Relaxed structures: I4/mmm La2BiO2(101) on P-4m2 AlInAs2(100) [zincblende (110)]

5 cells of La2BiO2(101) on 6 of AlInAs2(100), with [15-1] along [010]; the film is strained by +0.3% and −2.0% in the plane and +1.2% along its normal. The learned potential PET-MAD placed the film on the substrate, for up to three pairs of terminations. DFT then relaxed up to 6 Å on each side of the interface, with the rest of the substrate held and the rest of the film rigid, and the same atoms of each slab alone.

The interface (36 Al, 72 As, 15 Bi, 36 In, 30 La and 30 O atoms), relaxed in r2SCAN+rVV10:
219
Lattice="-12.4194 0 0 -4.1398 -11.7964 0 0 0 50.4" pbc="T T F"
As -14.491 -7.72 7.688
As -10.351 -7.72 7.688
As -6.212 -7.72 7.688
As -10.351 -1.822 7.688
As -6.211 -1.822 7.688
As -2.072 -1.822 7.688
In -12.421 -6.338 8.343
In -8.281 -6.338 8.343
In -4.142 -6.338 8.343
In -12.421 -0.44 8.343
In -8.281 -0.44 8.343
In -4.142 -0.44 8.343
As -12.418 -10.197 9.934
As -8.278 -10.197 9.934
As -4.139 -10.197 9.934
Al -14.488 -8.849 9.87
Al -10.348 -8.849 9.87
Al -6.208 -8.849 9.87
As -12.418 -4.299 9.934
As -8.278 -4.299 9.934
As -4.139 -4.299 9.934
Al -10.348 -2.951 9.87
Al -6.208 -2.951 9.87
Al -2.068 -2.951 9.87
As -14.486 -7.53 11.992
As -10.346 -7.53 11.992
As -6.206 -7.53 11.992
In -12.415 -5.912 12.03
In -8.275 -5.912 12.03
In -4.136 -5.912 12.03
As -10.346 -1.631 11.992
As -6.206 -1.631 11.992
As -2.066 -1.631 11.992
In -12.415 -0.014 12.03
In -8.275 -0.014 12.03
In -4.136 -0.014 12.03
As -12.419 -10.195 14.076
As -8.28 -10.195 14.076
As -4.14 -10.195 14.076
Al -14.489 -8.847 14.076
Al -10.35 -8.847 14.076
Al -6.21 -8.847 14.076
As -12.419 -4.297 14.076
As -8.28 -4.297 14.076
As -4.14 -4.297 14.076
Al -10.35 -2.949 14.076
Al -6.21 -2.949 14.076
Al -2.07 -2.949 14.076
As -14.489 -7.499 16.145
As -10.35 -7.499 16.145
As -6.21 -7.499 16.145
In -12.419 -5.898 16.145
In -8.28 -5.898 16.145
In -4.14 -5.898 16.145
As -10.35 -1.601 16.145
As -6.21 -1.601 16.145
As -2.07 -1.601 16.145
In -8.28 0 16.145
In -4.14 0 16.145
In 0 0 16.145
As -12.419 -10.195 18.215
As -8.28 -10.195 18.215
As -4.14 -10.195 18.215
Al -14.489 -8.847 18.215
Al -10.35 -8.847 18.215
Al -6.21 -8.847 18.215
As -12.419 -4.297 18.215
As -8.28 -4.297 18.215
As -4.14 -4.297 18.215
Al -10.35 -2.949 18.215
Al -6.21 -2.949 18.215
Al -2.07 -2.949 18.215
As -14.489 -7.499 20.285
As -10.35 -7.499 20.285
As -6.21 -7.499 20.285
In -12.419 -5.898 20.285
In -8.28 -5.898 20.285
In -4.14 -5.898 20.285
As -10.35 -1.601 20.285
As -6.21 -1.601 20.285
As -2.07 -1.601 20.285
In -8.28 0 20.285
In -4.14 0 20.285
In 0 0 20.285
As -12.419 -10.195 22.355
As -8.28 -10.195 22.355
As -4.14 -10.195 22.355
Al -14.489 -8.847 22.355
Al -10.35 -8.847 22.355
Al -6.21 -8.847 22.355
As -12.419 -4.297 22.355
As -8.28 -4.297 22.355
As -4.14 -4.297 22.355
Al -10.35 -2.949 22.355
Al -6.21 -2.949 22.355
Al -2.07 -2.949 22.355
As -14.489 -7.499 24.425
As -10.35 -7.499 24.425
As -6.21 -7.499 24.425
In -12.419 -5.898 24.425
In -8.28 -5.898 24.425
In -4.14 -5.898 24.425
As -10.35 -1.601 24.425
As -6.21 -1.601 24.425
As -2.07 -1.601 24.425
In -8.28 0 24.425
In -4.14 0 24.425
In 0 0 24.425
Al -6.262 -8.944 26.403
Al -10.368 -2.971 26.442
Al -6.224 -2.961 26.447
As -12.4 -10.174 26.512
As -4.155 -10.234 26.515
Al -14.479 -8.848 26.477
As -12.437 -4.299 26.547
As -8.299 -4.294 26.458
As -4.156 -4.331 26.515
Al -2.111 -2.952 26.54
As -8.338 -10.285 26.592
Al -10.321 -8.774 26.567
As -6.313 -7.472 28.324
As -14.366 -7.378 28.491
As -10.373 -1.574 28.475
In -0.125 -0.134 28.544
As -10.2 -7.335 28.649
In -4.189 -6 28.562
As -6.265 -1.713 28.561
In -8.209 -0.002 28.588
In -12.307 -5.742 28.761
In -8.178 -5.622 28.75
As -2.188 -1.75 28.751
In -4.192 -0.051 28.77
Al -14.194 -9.254 29.992
Al -6.125 -9.14 30.001
Al -6.965 -3.589 30.067
As -3.99 -10.146 30.493
Al -10.612 -2.924 30.485
As -12.093 -10.279 30.736
Al -10.083 -8.747 30.683
As -4.618 -4.699 30.747
Al -2.557 -3.321 30.761
As -8.063 -10.255 30.976
As -12.546 -4.383 31.08
As -8.646 -2.634 31.81
O -10.14 -7.831 32.216
O -2.948 -2.705 32.362
La -9.092 -5.634 32.949
O -6.916 -5.352 32.865
O -0.252 -0.52 32.948
O -13.755 -9.732 33.061
La -12.482 -7.933 33.092
La -5.987 -3.286 33.196
La -2.433 -0.645 33.198
La -15.884 -10.237 33.45
La -12.5 -11.437 34.228
La -9.086 -9.217 34.317
La -2.472 -4.274 34.349
La -5.808 -6.738 34.356
La -11.627 -2.034 34.356
O -11.403 -9.332 34.516
O -8.174 -7.12 34.526
O -4.786 -4.593 34.599
O -14.723 -11.776 34.705
O -1.532 -2.222 34.729
Bi -11.612 -5.424 35.514
Bi -5.225 -0.819 35.459
Bi -14.846 -7.547 35.558
Bi -5.939 -10.079 35.684
Bi -8.563 -3.303 35.673
O -12.769 -10.975 36.536
O -9.479 -8.681 36.534
O -6.17 -6.258 36.549
O -2.862 -3.867 36.586
O -11.97 -1.522 36.616
La -11.786 -8.895 36.947
La -8.487 -6.565 36.929
La -15.094 -11.231 37.023
La -5.171 -4.138 36.99
La -1.877 -1.745 37.024
La -8.455 -10.06 38.243
La -5.144 -7.7 38.243
La -14.251 -5.341 38.243
La -10.939 -2.982 38.243
La -7.627 -0.623 38.243
O -10.775 -10.312 38.505
O -7.464 -7.953 38.505
O -4.152 -5.593 38.505
O -13.259 -3.234 38.505
O -9.947 -0.875 38.505
Bi -5.27 -11.085 39.727
Bi -14.377 -8.726 39.727
Bi -11.065 -6.367 39.727
Bi -7.754 -4.007 39.727
Bi -4.442 -1.648 39.727
O -8.805 -9.572 40.505
O -5.494 -7.213 40.505
O -2.182 -4.854 40.505
O -11.289 -2.495 40.505
O -7.977 -0.135 40.505
La -11.151 -9.782 40.83
La -7.839 -7.423 40.83
La -4.527 -5.063 40.83
La -1.216 -2.704 40.83
La -10.323 -0.345 40.83
La -8.04 -10.661 42.409
La -4.728 -8.302 42.409
La -13.836 -5.943 42.409
La -10.524 -3.583 42.409
La -7.212 -1.224 42.409
Bi -4.825 -11.716 42.649
O -10.281 -11.019 42.57
Bi -13.933 -9.357 42.649
O -6.969 -8.66 42.57
Bi -10.621 -6.998 42.649
O -3.658 -6.3 42.57
Bi -7.309 -4.638 42.649
O -12.765 -3.941 42.57
Bi -3.997 -2.279 42.649
O -9.453 -1.582 42.57

The strained slab of I4/mmm La2BiO2(101) alone (15 Bi, 30 La and 30 O atoms), relaxed in r2SCAN+rVV10:
75
Lattice="-12.4194 0 0 -4.1398 -11.7964 0 0 0 23.04" pbc="T T F"
O -13.648 -10.064 6.592
O -10.326 -7.724 6.587
O -7.005 -5.371 6.586
O -3.699 -3 6.588
O -0.403 -0.625 6.593
La -15.899 -10.408 7.03
La -12.577 -8.056 7.022
La -9.258 -5.711 7.012
La -5.951 -3.352 7.013
La -2.651 -0.98 7.024
La -12.643 -11.485 8.286
La -9.327 -9.136 8.29
La -6.007 -6.778 8.293
La -2.696 -4.41 8.29
La -11.813 -2.044 8.286
O -14.956 -11.737 8.54
O -11.642 -9.38 8.541
O -8.326 -7.029 8.537
O -5.013 -4.667 8.538
O -1.708 -2.3 8.542
Bi -6.118 -10.163 9.236
Bi -2.807 -7.805 9.234
Bi -11.905 -5.437 9.213
Bi -8.607 -3.089 9.208
Bi -5.305 -0.736 9.215
O -13.012 -10.963 10.48
O -9.701 -8.604 10.479
O -6.391 -6.241 10.48
O -3.076 -3.885 10.48
O -12.184 -1.525 10.48
La -15.333 -11.208 10.916
La -12.022 -8.853 10.915
La -8.707 -6.494 10.91
La -5.394 -4.134 10.911
La -2.083 -1.771 10.915
La -8.64 -10.09 12.09
La -5.329 -7.731 12.09
La -2.017 -5.371 12.09
La -11.124 -3.012 12.09
La -7.813 -0.653 12.09
O -10.961 -10.342 12.352
O -7.649 -7.983 12.352
O -4.337 -5.623 12.352
O -13.444 -3.264 12.352
O -10.133 -0.905 12.352
Bi -5.455 -11.115 13.574
Bi -14.562 -8.756 13.574
Bi -11.251 -6.397 13.574
Bi -7.939 -4.037 13.574
Bi -4.627 -1.678 13.574
O -8.99 -9.603 14.351
O -5.679 -7.244 14.351
O -2.367 -4.884 14.351
O -11.474 -2.525 14.351
O -8.162 -0.166 14.351
La -11.336 -9.812 14.677
La -8.024 -7.453 14.677
La -4.713 -5.093 14.677
La -1.401 -2.734 14.677
La -10.508 -0.375 14.677
La -8.225 -10.691 16.256
La -4.913 -8.332 16.256
La -14.021 -5.973 16.256
La -10.709 -3.614 16.256
La -7.397 -1.254 16.256
O -10.466 -11.049 16.417
O -7.155 -8.69 16.417
O -3.843 -6.331 16.417
O -12.95 -3.971 16.417
O -9.638 -1.612 16.417
Bi -5.01 -11.746 16.496
Bi -14.118 -9.387 16.496
Bi -10.806 -7.028 16.496
Bi -7.494 -4.669 16.496
Bi -4.182 -2.309 16.496

The interface (36 Al, 72 As, 15 Bi, 36 In, 30 La and 30 O atoms), relaxed in r2SCAN+rVV10:
219
Lattice="-12.4194 0 0 -4.1398 -11.7964 0 0 0 50.4" pbc="T T F"
As -12.423 -10.325 7.247
As -8.284 -10.325 7.247
As -4.144 -10.325 7.247
As -12.423 -4.427 7.247
As -8.284 -4.427 7.247
As -4.144 -4.427 7.247
Al -14.493 -9.241 7.989
Al -10.353 -9.241 7.989
Al -6.213 -9.241 7.989
Al -10.353 -3.343 7.989
Al -6.213 -3.343 7.989
Al -2.074 -3.343 7.989
In -12.418 -11.762 9.478
In -8.278 -11.762 9.478
In -4.138 -11.762 9.478
In -12.418 -5.864 9.478
In -8.278 -5.864 9.478
In -4.138 -5.864 9.478
As -14.489 -7.475 9.657
As -10.349 -7.475 9.657
As -6.209 -7.475 9.657
As -10.349 -1.577 9.657
As -6.209 -1.577 9.657
As -2.069 -1.577 9.657
As -12.42 -10.22 11.644
As -8.28 -10.22 11.644
As -4.14 -10.22 11.644
As -12.42 -4.322 11.644
As -8.28 -4.322 11.644
As -4.14 -4.322 11.644
Al -14.489 -8.864 11.699
Al -10.35 -8.864 11.699
Al -6.21 -8.864 11.699
Al -10.35 -2.966 11.699
Al -6.21 -2.966 11.699
Al -2.07 -2.966 11.699
As -14.489 -7.499 13.742
As -10.35 -7.499 13.742
As -6.21 -7.499 13.742
In -12.419 -5.898 13.742
In -8.28 -5.898 13.742
In -4.14 -5.898 13.742
As -10.35 -1.601 13.742
As -6.21 -1.601 13.742
As -2.07 -1.601 13.742
In -8.28 0 13.742
In -4.14 0 13.742
In 0 0 13.742
As -12.419 -10.195 15.812
As -8.28 -10.195 15.812
As -4.14 -10.195 15.812
Al -14.489 -8.847 15.812
Al -10.35 -8.847 15.812
Al -6.21 -8.847 15.812
As -12.419 -4.297 15.812
As -8.28 -4.297 15.812
As -4.14 -4.297 15.812
Al -10.35 -2.949 15.812
Al -6.21 -2.949 15.812
Al -2.07 -2.949 15.812
As -14.489 -7.499 17.882
As -10.35 -7.499 17.882
As -6.21 -7.499 17.882
In -12.419 -5.898 17.882
In -8.28 -5.898 17.882
In -4.14 -5.898 17.882
As -10.35 -1.601 17.882
As -6.21 -1.601 17.882
As -2.07 -1.601 17.882
In -8.28 0 17.882
In -4.14 0 17.882
In 0 0 17.882
As -12.419 -10.195 19.951
As -8.28 -10.195 19.951
As -4.14 -10.195 19.951
Al -14.489 -8.847 19.951
Al -10.35 -8.847 19.951
Al -6.21 -8.847 19.951
As -12.419 -4.297 19.951
As -8.28 -4.297 19.951
As -4.14 -4.297 19.951
Al -10.35 -2.949 19.951
Al -6.21 -2.949 19.951
Al -2.07 -2.949 19.951
As -14.489 -7.499 22.021
As -10.35 -7.499 22.021
As -6.21 -7.499 22.021
In -12.419 -5.898 22.021
In -8.28 -5.898 22.021
In -4.14 -5.898 22.021
As -10.35 -1.601 22.021
As -6.21 -1.601 22.021
As -2.07 -1.601 22.021
In -8.28 0 22.021
In -4.14 0 22.021
In 0 0 22.021
As -12.419 -10.195 24.091
As -8.28 -10.195 24.091
As -4.14 -10.195 24.091
Al -14.489 -8.847 24.091
Al -10.35 -8.847 24.091
Al -6.21 -8.847 24.091
As -12.419 -4.297 24.091
As -8.28 -4.297 24.091
As -4.14 -4.297 24.091
Al -10.35 -2.949 24.091
Al -6.21 -2.949 24.091
Al -2.07 -2.949 24.091
In -12.417 -5.932 26.129
In -8.332 -5.92 26.147
As -2.071 -1.57 26.134
As -10.355 -1.518 26.108
In -12.378 -11.778 26.191
In -8.261 -11.752 26.199
In -4.16 -11.74 26.186
As -10.367 -7.556 26.175
As -14.482 -7.523 26.166
As -6.23 -7.475 26.155
In -4.133 -5.901 26.181
As -6.176 -1.605 26.174
As -12.466 -4.269 28.123
As -8.369 -4.215 28.147
Al -10.472 -2.855 28.146
As -4.104 -10.076 28.225
Al -6.233 -2.973 28.242
Al -2.089 -2.901 28.2
As -8.218 -10.256 28.345
Al -10.258 -8.879 28.274
Al -14.381 -8.811 28.279
Al -6.227 -8.755 28.265
As -4.122 -4.313 28.288
As -12.356 -10.269 28.37
In -3.851 -6.137 30.183
In -12.227 -5.83 30.195
In -8.314 -0.417 30.183
In -4.683 -11.616 30.265
As -6.272 -7.217 30.31
In -8.736 -5.622 30.285
As -10.704 -1.532 30.274
As -10.336 -7.688 30.381
As -14.173 -7.639 30.445
As -2.164 -1.815 30.363
In -4.264 -0.243 30.366
As -6.235 -2.001 30.48
Bi -10.666 -3.803 31.893
Bi -5.594 -9.28 32.002
Bi -8.445 -10.304 32.672
La -12.104 -8.868 32.984
Bi -2.319 -5.65 33.007
La -5.431 -4.15 33.093
Bi -7.57 -0.609 33.123
O -14.21 -9.673 33.321
O -7.55 -4.909 33.299
O -10.833 -7.013 33.381
O -4.092 -2.387 33.36
O -0.709 -0.247 33.35
La -1.846 -2.235 33.48
La -15.044 -11.745 33.608
La -8.572 -6.937 33.584
La -8.471 -3.484 34.923
La -5.882 -10.713 35.046
La -15.131 -8.325 34.954
La -11.825 -5.77 34.97
La -4.985 -1.104 35.026
O -12.787 -7.97 35.197
O -6.118 -3.254 35.218
O -9.457 -5.586 35.311
O -15.987 -10.483 35.374
O -2.659 -1.02 35.391
Bi -2.74 -4.903 36.092
Bi -12.374 -11.781 36.182
Bi -6.055 -7.309 36.211
Bi -9.01 -9.377 36.31
Bi -11.644 -2.436 36.309
O -14.706 -8.741 37.298
O -11.43 -6.346 37.263
O -8.084 -3.978 37.264
O -4.728 -1.681 37.338
O -5.545 -11.153 37.372
La -12.382 -8.474 37.454
La -5.769 -3.783 37.482
La -15.641 -10.915 37.636
La -9.073 -6.116 37.551
La -2.369 -1.484 37.648
La -6.618 -9.646 38.81
La -3.307 -7.287 38.81
La -12.414 -4.927 38.81
La -9.102 -2.568 38.81
La -5.79 -0.209 38.81
O -7.602 -11.766 39.225
O -4.29 -9.406 39.225
O -13.397 -7.047 39.225
O -10.086 -4.688 39.225
O -6.774 -2.329 39.225
Bi -13.162 -10.906 40.548
Bi -9.851 -8.547 40.548
Bi -6.539 -6.187 40.548
Bi -3.227 -3.828 40.548
Bi -12.334 -1.469 40.548
O -6.252 -10.151 41.175
O -2.94 -7.791 41.175
O -12.047 -5.432 41.175
O -8.736 -3.073 41.175
O -5.424 -0.714 41.175
La -3.935 -9.9 41.438
La -13.042 -7.541 41.438
La -9.731 -5.181 41.438
La -6.419 -2.822 41.438
La -3.107 -0.463 41.438
La -10.488 -11.215 42.725
La -7.176 -8.856 42.725
La -3.865 -6.497 42.725
La -12.972 -4.138 42.725
La -9.66 -1.778 42.725
O -8.236 -10.865 43.138
O -4.924 -8.506 43.138
O -14.031 -6.147 43.138
O -10.719 -3.787 43.138
O -7.408 -1.428 43.138

The strained slab of I4/mmm La2BiO2(101) alone (15 Bi, 30 La and 30 O atoms), relaxed in r2SCAN+rVV10:
75
Lattice="-12.4194 0 0 -4.1398 -11.7964 0 0 0 23.04" pbc="T T F"
Bi -8.712 -10.081 6.616
Bi -5.443 -7.753 6.616
Bi -2.141 -5.452 6.582
Bi -11.181 -3.073 6.572
Bi -7.828 -0.653 6.582
O -14.186 -9.463 6.678
O -10.886 -7.056 6.653
O -7.554 -4.682 6.653
O -4.203 -2.35 6.678
O -0.899 -0.032 6.697
La -11.958 -9.054 6.809
La -8.655 -6.663 6.795
La -5.317 -4.324 6.812
La -15.216 -11.483 6.878
La -1.959 -2.038 6.876
La -5.925 -10.57 8.424
La -15.059 -8.216 8.421
La -11.755 -5.827 8.41
La -8.421 -3.45 8.41
La -5.084 -1.109 8.423
O -12.691 -8.014 8.744
O -9.376 -5.642 8.737
O -6.053 -3.283 8.745
O -15.995 -10.383 8.772
O -2.735 -0.935 8.772
Bi -2.557 -4.762 9.545
Bi -11.659 -2.404 9.536
Bi -8.345 -0.039 9.547
Bi -9.188 -9.481 9.587
Bi -5.855 -7.105 9.586
O -14.662 -8.739 10.748
O -11.359 -6.367 10.734
O -8.045 -4.005 10.734
O -4.722 -1.659 10.749
O -5.549 -11.102 10.755
La -15.636 -10.874 11.005
La -12.328 -8.507 10.978
La -9.021 -6.143 10.966
La -5.707 -3.789 10.979
La -2.388 -1.436 11.005
La -6.604 -9.622 12.184
La -3.292 -7.263 12.184
La -12.4 -4.904 12.184
La -9.088 -2.545 12.184
La -5.776 -0.185 12.184
O -7.588 -11.742 12.599
O -4.276 -9.383 12.599
O -13.383 -7.024 12.599
O -10.071 -4.664 12.599
O -6.76 -2.305 12.599
Bi -13.148 -10.882 13.923
Bi -9.836 -8.523 13.923
Bi -6.524 -6.164 13.923
Bi -3.213 -3.805 13.923
Bi -12.32 -1.445 13.923
O -6.237 -10.127 14.549
O -2.926 -7.768 14.549
O -12.033 -5.408 14.549
O -8.721 -3.049 14.549
O -5.409 -0.69 14.549
La -3.921 -9.876 14.812
La -13.028 -7.517 14.812
La -9.716 -5.158 14.812
La -6.405 -2.799 14.812
La -3.093 -0.439 14.812
La -10.474 -11.192 16.1
La -7.162 -8.832 16.1
La -3.85 -6.473 16.1
La -12.958 -4.114 16.1
La -9.646 -1.755 16.1
O -8.221 -10.841 16.512
O -4.909 -8.482 16.512
O -14.017 -6.123 16.512
O -10.705 -3.764 16.512
O -7.393 -1.404 16.512

The interface (36 Al, 72 As, 15 Bi, 36 In, 30 La and 30 O atoms), relaxed in r2SCAN+rVV10:
219
Lattice="-12.4194 0 0 -4.1398 -11.7964 0 0 0 50.4" pbc="T T F"
As -14.491 -7.72 7.327
As -10.351 -7.72 7.327
As -6.212 -7.72 7.327
As -10.351 -1.822 7.327
As -6.211 -1.822 7.327
As -2.072 -1.822 7.327
In -12.421 -6.338 7.981
In -8.281 -6.338 7.981
In -4.142 -6.338 7.981
In -12.421 -0.44 7.981
In -8.281 -0.44 7.981
In -4.142 -0.44 7.981
Al -14.488 -8.849 9.509
Al -10.348 -8.849 9.509
Al -6.208 -8.849 9.509
Al -10.348 -2.951 9.509
Al -6.208 -2.951 9.509
Al -2.068 -2.951 9.509
As -12.418 -10.197 9.573
As -8.278 -10.197 9.573
As -4.139 -10.197 9.573
As -12.418 -4.299 9.573
As -8.278 -4.299 9.573
As -4.139 -4.299 9.573
As -14.486 -7.53 11.63
As -10.346 -7.53 11.63
As -6.206 -7.53 11.63
As -10.346 -1.631 11.63
As -6.206 -1.631 11.63
As -2.066 -1.631 11.63
In -12.415 -5.912 11.669
In -8.275 -5.912 11.669
In -4.136 -5.912 11.669
In -12.415 -0.014 11.669
In -8.275 -0.014 11.669
In -4.136 -0.014 11.669
As -12.419 -10.195 13.714
As -8.28 -10.195 13.714
As -4.14 -10.195 13.714
Al -14.489 -8.847 13.714
Al -10.35 -8.847 13.714
Al -6.21 -8.847 13.714
As -12.419 -4.297 13.714
As -8.28 -4.297 13.714
As -4.14 -4.297 13.714
Al -10.35 -2.949 13.714
Al -6.21 -2.949 13.714
Al -2.07 -2.949 13.714
As -14.489 -7.499 15.784
As -10.35 -7.499 15.784
As -6.21 -7.499 15.784
In -12.419 -5.898 15.784
In -8.28 -5.898 15.784
In -4.14 -5.898 15.784
As -10.35 -1.601 15.784
As -6.21 -1.601 15.784
As -2.07 -1.601 15.784
In -8.28 0 15.784
In -4.14 0 15.784
In 0 0 15.784
As -12.419 -10.195 17.854
As -8.28 -10.195 17.854
As -4.14 -10.195 17.854
Al -14.489 -8.847 17.854
Al -10.35 -8.847 17.854
Al -6.21 -8.847 17.854
As -12.419 -4.297 17.854
As -8.28 -4.297 17.854
As -4.14 -4.297 17.854
Al -10.35 -2.949 17.854
Al -6.21 -2.949 17.854
Al -2.07 -2.949 17.854
As -14.489 -7.499 19.924
As -10.35 -7.499 19.924
As -6.21 -7.499 19.924
In -12.419 -5.898 19.924
In -8.28 -5.898 19.924
In -4.14 -5.898 19.924
As -10.35 -1.601 19.924
As -6.21 -1.601 19.924
As -2.07 -1.601 19.924
In -8.28 0 19.924
In -4.14 0 19.924
In 0 0 19.924
As -12.419 -10.195 21.994
As -8.28 -10.195 21.994
As -4.14 -10.195 21.994
Al -14.489 -8.847 21.994
Al -10.35 -8.847 21.994
Al -6.21 -8.847 21.994
As -12.419 -4.297 21.994
As -8.28 -4.297 21.994
As -4.14 -4.297 21.994
Al -10.35 -2.949 21.994
Al -6.21 -2.949 21.994
Al -2.07 -2.949 21.994
As -14.489 -7.499 24.064
As -10.35 -7.499 24.064
As -6.21 -7.499 24.064
In -12.419 -5.898 24.064
In -8.28 -5.898 24.064
In -4.14 -5.898 24.064
As -10.35 -1.601 24.064
As -6.21 -1.601 24.064
As -2.07 -1.601 24.064
In -8.28 0 24.064
In -4.14 0 24.064
In 0 0 24.064
As -12.413 -10.083 26.044
As -4.132 -10.21 26.146
Al -14.521 -8.81 26.113
Al -6.178 -8.835 26.139
Al -10.367 -2.994 26.076
Al -6.268 -2.982 26.108
Al -2.078 -2.962 26.147
As -8.239 -10.232 26.19
Al -10.293 -8.837 26.164
As -8.314 -4.362 26.172
As -12.43 -4.342 26.175
As -4.173 -4.284 26.157
As -10.366 -1.555 28.033
In -12.537 -11.656 28.068
As -14.505 -7.403 28.119
As -6.292 -1.493 28.094
As -6.138 -7.539 28.227
In -4.163 -11.771 28.26
As -10.315 -7.601 28.34
In -8.202 -5.967 28.269
In -12.343 -5.912 28.302
In -4.162 -5.763 28.335
As -2.025 -1.677 28.272
In -4.111 -0.046 28.295
Al -14.92 -8.716 30.133
Al -10.135 -2.887 30.057
Al -7.178 -2.448 30.109
Al -10.393 -9.278 30.206
Al -1.73 -3.281 30.168
As -12.739 -10.209 30.322
Al -6.272 -8.973 30.278
As -4.246 -10.368 30.423
As -8.27 -4.526 30.44
As -12.011 -4.426 30.521
As -3.949 -4.252 30.545
As -8.261 -10.52 30.554
Bi -8.782 -0.835 31.754
Bi -3.211 -6.519 31.922
Bi -6.17 -7.308 32.441
Bi -12.745 -2.633 32.93
Bi -9.688 -9.366 32.998
La -10.062 -5.873 33.04
La -3.424 -1.132 33.019
O -5.557 -1.854 33.232
O -6.239 -11.169 33.329
O -12.171 -6.625 33.305
O -15.233 -9.079 33.394
O -8.819 -3.993 33.366
La -3.996 -11.016 33.477
La -6.547 -3.892 33.475
La -13.036 -8.69 33.574
La -13.14 -5.276 34.91
La -9.812 -2.733 34.928
La -6.469 -0.453 34.858
La -7.138 -9.841 34.951
La -3.888 -7.67 34.99
O -10.787 -4.92 35.173
O -4.129 -0.206 35.157
O -13.985 -7.432 35.343
O -7.443 -2.549 35.256
O -4.825 -9.771 35.361
Bi -10.398 -8.739 36.134
Bi -4.061 -4.267 36.13
Bi -0.703 -1.83 36.083
Bi -13.777 -11.192 36.249
Bi -7.06 -6.358 36.257
O -9.431 -3.296 37.226
O -6.093 -0.928 37.212
O -6.889 -10.42 37.282
O -3.557 -8.102 37.334
O -12.719 -5.687 37.262
La -10.389 -5.426 37.423
La -3.778 -0.724 37.417
La -7.077 -3.071 37.492
La -4.534 -10.225 37.601
La -13.654 -7.858 37.592
La -11.252 -11.316 38.768
La -7.94 -8.957 38.768
La -4.628 -6.598 38.768
La -13.736 -4.238 38.768
La -10.424 -1.879 38.768
O -8.924 -11.077 39.183
O -5.612 -8.717 39.183
O -2.3 -6.358 39.183
O -11.407 -3.999 39.183
O -8.096 -1.64 39.183
Bi -14.484 -10.217 40.506
Bi -11.172 -7.858 40.506
Bi -7.86 -5.498 40.506
Bi -4.549 -3.139 40.506
Bi -1.237 -0.78 40.506
O -7.573 -9.462 41.132
O -4.262 -7.102 41.132
O -13.369 -4.743 41.132
O -10.057 -2.384 41.132
O -6.745 -0.025 41.132
La -8.569 -11.57 41.396
La -5.257 -9.211 41.396
La -14.364 -6.852 41.396
La -11.052 -4.492 41.396
La -7.741 -2.133 41.396
La -11.81 -10.526 42.683
La -8.498 -8.167 42.683
La -5.186 -5.808 42.683
La -1.875 -3.449 42.683
La -10.982 -1.089 42.683
O -9.557 -10.176 43.096
O -6.245 -7.817 43.096
O -2.934 -5.457 43.096
O -12.041 -3.098 43.096
O -8.729 -0.739 43.096
